Relaxed structures: Cmce Ga(100) on R-3m Al4C3(0001)

2 cells of Ga(100) on 7 of Al4C3(0001), with [011] along [41-50]; the film is strained by +0.9% and −1.7% in the plane and +0.8% along its normal. The learned potential PET-MAD placed the film on the substrate, for up to three pairs of terminations. DFT then relaxed up to 6 Å on each side of the interface, with the rest of the substrate held and the rest of the film rigid, and the same atoms of each slab alone.

The interface (Al84C63Ga48), relaxed in r2SCAN+rVV10:
195
Lattice="-1.6652 8.6527 0 -6.6608 -5.7685 0 0 0 50.4" pbc="T T F"
Al -6.663 -3.85 6.781
Al -4.997 -0.966 6.781
Al -1.667 -0.966 6.781
Al -6.662 1.918 6.781
Al -3.332 1.918 6.781
Al -4.997 4.802 6.781
Al -1.667 4.802 6.781
C -4.997 -2.89 7.018
C -6.663 -0.005 7.018
C -3.332 -0.005 7.018
C -4.997 2.879 7.018
C -1.667 2.879 7.018
C -3.332 5.763 7.018
C -1.667 8.647 7.018
Al -4.994 -2.888 8.959
Al -6.659 -0.004 8.959
Al -3.329 -0.004 8.959
Al -8.324 2.881 8.959
Al -4.994 2.881 8.959
Al -1.663 2.881 8.959
Al -3.329 5.765 8.959
C -6.661 -3.849 9.966
C -4.996 -0.965 9.966
C -1.665 -0.965 9.966
C -6.661 1.919 9.966
C -3.33 1.919 9.966
C -4.996 4.804 9.966
C -1.665 4.804 9.966
Al -6.66 -1.928 10.947
Al -3.329 -1.928 10.947
Al -4.994 0.957 10.947
Al -1.664 0.957 10.947
Al -6.66 3.841 10.947
Al -3.329 3.841 10.947
Al -1.664 6.725 10.947
C -6.661 -1.923 12.857
C -3.33 -1.923 12.857
C -4.996 0.961 12.857
C -1.665 0.961 12.857
C -6.661 3.846 12.857
C -3.33 3.846 12.857
C -1.665 6.73 12.857
Al -6.661 -3.846 13.194
Al -4.996 -0.961 13.194
Al -1.665 -0.961 13.194
Al -6.661 1.923 13.194
Al -3.33 1.923 13.194
Al -4.996 4.807 13.194
Al -1.665 4.807 13.194
Al -6.661 -1.923 15.012
Al -3.33 -1.923 15.012
Al -4.996 0.961 15.012
Al -1.665 0.961 15.012
Al -6.661 3.846 15.012
Al -3.33 3.846 15.012
Al -1.665 6.73 15.012
C -6.661 -3.846 15.35
C -4.996 -0.961 15.35
C -1.665 -0.961 15.35
C -6.661 1.923 15.35
C -3.33 1.923 15.35
C -4.996 4.807 15.35
C -1.665 4.807 15.35
Al -6.661 -3.846 17.262
Al -4.996 -0.961 17.262
Al -1.665 -0.961 17.262
Al -6.661 1.923 17.262
Al -3.33 1.923 17.262
Al -4.996 4.807 17.262
Al -1.665 4.807 17.262
C -6.661 -1.923 18.253
C -3.33 -1.923 18.253
C -4.996 0.961 18.253
C -1.665 0.961 18.253
C -6.661 3.846 18.253
C -3.33 3.846 18.253
C -1.665 6.73 18.253
Al -4.996 -2.884 19.244
Al -6.661 0 19.244
Al -3.33 0 19.244
Al 0 0 19.244
Al -4.996 2.884 19.244
Al -1.665 2.884 19.244
Al -3.33 5.768 19.244
C -4.996 -2.884 21.156
C -6.661 0 21.156
C -3.33 0 21.156
C 0 0 21.156
C -4.996 2.884 21.156
C -1.665 2.884 21.156
C -3.33 5.768 21.156
Al -6.661 -1.923 21.493
Al -3.33 -1.923 21.493
Al -4.996 0.961 21.493
Al -1.665 0.961 21.493
Al -6.661 3.846 21.493
Al -3.33 3.846 21.493
Al -1.665 6.73 21.493
Al -4.996 -2.884 23.312
Al -6.661 0 23.312
Al -3.33 0 23.312
Al 0 0 23.312
Al -4.996 2.884 23.312
Al -1.665 2.884 23.312
Al -3.33 5.768 23.312
C -6.661 -1.923 23.649
C -3.33 -1.923 23.649
C -4.996 0.961 23.649
C -1.665 0.961 23.649
C -6.661 3.846 23.649
C -3.33 3.846 23.649
C -1.665 6.73 23.649
Al -6.653 -1.932 25.554
Al -3.325 -1.922 25.565
Al -5.001 0.962 25.563
Al -1.665 0.962 25.559
Al -6.661 3.847 25.563
Al -3.34 3.848 25.565
Al -1.67 6.737 25.565
C -6.657 0.003 26.527
C -1.661 2.88 26.532
C -4.995 -2.891 26.554
C -3.324 0.003 26.556
C -0.011 -0.006 26.561
C -5.001 2.895 26.559
C -3.342 5.775 26.581
Al -5.002 -0.957 27.547
Al -3.32 1.934 27.548
Al -1.626 4.785 27.518
Al -6.668 -3.85 27.561
Al -1.677 -0.936 27.573
Al -6.671 1.918 27.555
Al -5.021 4.811 27.562
C -1.628 4.794 29.426
C -6.674 -3.86 29.49
C -5.007 -0.962 29.461
C -1.676 -0.956 29.528
C -6.661 1.922 29.485
C -3.325 1.941 29.473
C -5.005 4.814 29.516
Al -3.263 5.733 29.645
Al -5.049 -2.855 29.812
Al -6.66 -0.001 29.794
Al -3.39 0.031 29.813
Al -8.3 2.895 29.827
Al -4.999 2.854 29.77
Al -1.662 2.89 29.827
Ga -1.907 -1.262 31.726
Ga -4.787 5.062 31.722
Ga -3.255 3.094 32.389
Ga -0.737 3.741 32.435
Ga -5.541 -3.934 32.525
Ga -3.47 0.619 32.548
Ga -6.07 0.169 32.592
Ga -7.873 2.244 32.626
Ga -1.939 0.178 34.645
Ga -4.704 3.777 34.611
Ga -4.509 -0.417 34.724
Ga -6.149 1.768 34.703
Ga -0.496 2.198 34.663
Ga -2.154 4.29 34.655
Ga -4.605 -2.87 34.821
Ga -2.047 6.754 34.793
Ga -5.784 -4.028 36.933
Ga -7.402 -1.904 36.899
Ga -1.797 -1.351 36.929
Ga -5.927 0.064 36.908
Ga -3.363 0.753 36.932
Ga -7.543 2.167 36.949
Ga -3.282 3.202 36.908
Ga -4.859 5.281 36.952
Ga -4.616 -2.874 39.121
Ga -4.532 -0.394 39.123
Ga -1.983 0.249 39.117
Ga -6.146 1.691 39.117
Ga -0.507 2.249 39.119
Ga -4.67 3.691 39.119
Ga -2.118 4.337 39.121
Ga -2.034 6.817 39.123
Ga -5.847 -4.005 41.348
Ga -1.704 -1.399 41.347
Ga -5.868 0.043 41.347
Ga -3.349 3.206 41.348
Ga -3.297 0.727 41.358
Ga -7.461 2.169 41.358
Ga -0.78 3.894 41.351
Ga -4.943 5.336 41.351
Ga -4.818 -2.888 43.607
Ga -4.341 -0.4 43.605
Ga -1.83 0.113 43.607
Ga -5.993 1.555 43.607
Ga -0.67 2.365 43.599
Ga -4.833 3.807 43.599
Ga -2.32 4.322 43.607
Ga -1.843 6.811 43.605

The strained slab of Cmce Ga(100) alone (Ga48), relaxed in r2SCAN+rVV10:
48
Lattice="-1.6652 8.6527 0 -6.6608 -5.7685 0 0 0 25.6" pbc="T T F"
Ga -5.623 -3.996 7.276
Ga -7.275 -2.036 7.276
Ga -1.896 -1.251 7.28
Ga -6.059 0.191 7.28
Ga -3.547 0.712 7.279
Ga -7.71 2.154 7.279
Ga -3.125 3.214 7.276
Ga -4.777 5.175 7.276
Ga -4.576 -2.872 9.511
Ga -4.586 -0.407 9.516
Ga -2.018 0.28 9.513
Ga -6.181 1.722 9.513
Ga -0.485 2.212 9.516
Ga -4.648 3.654 9.516
Ga -2.078 4.338 9.511
Ga -2.088 6.804 9.516
Ga -5.752 -4.026 11.719
Ga -7.359 -1.927 11.722
Ga -1.808 -1.355 11.72
Ga -5.971 0.087 11.72
Ga -3.413 0.744 11.722
Ga -7.576 2.186 11.722
Ga -3.254 3.185 11.719
Ga -4.861 5.283 11.723
Ga -4.624 -2.88 13.902
Ga -4.541 -0.4 13.904
Ga -1.991 0.243 13.898
Ga -6.154 1.685 13.898
Ga -0.515 2.243 13.9
Ga -4.678 3.685 13.9
Ga -2.127 4.33 13.902
Ga -2.043 6.811 13.904
Ga -5.855 -4.011 16.129
Ga -1.713 -1.406 16.128
Ga -5.876 0.036 16.128
Ga -3.306 0.721 16.139
Ga -7.469 2.163 16.139
Ga -3.357 3.199 16.129
Ga -0.789 3.887 16.132
Ga -4.952 5.33 16.132
Ga -4.826 -2.895 18.388
Ga -4.349 -0.406 18.386
Ga -1.839 0.107 18.388
Ga -6.002 1.549 18.388
Ga -0.678 2.358 18.38
Ga -4.841 3.8 18.38
Ga -2.329 4.316 18.388
Ga -1.852 6.804 18.386
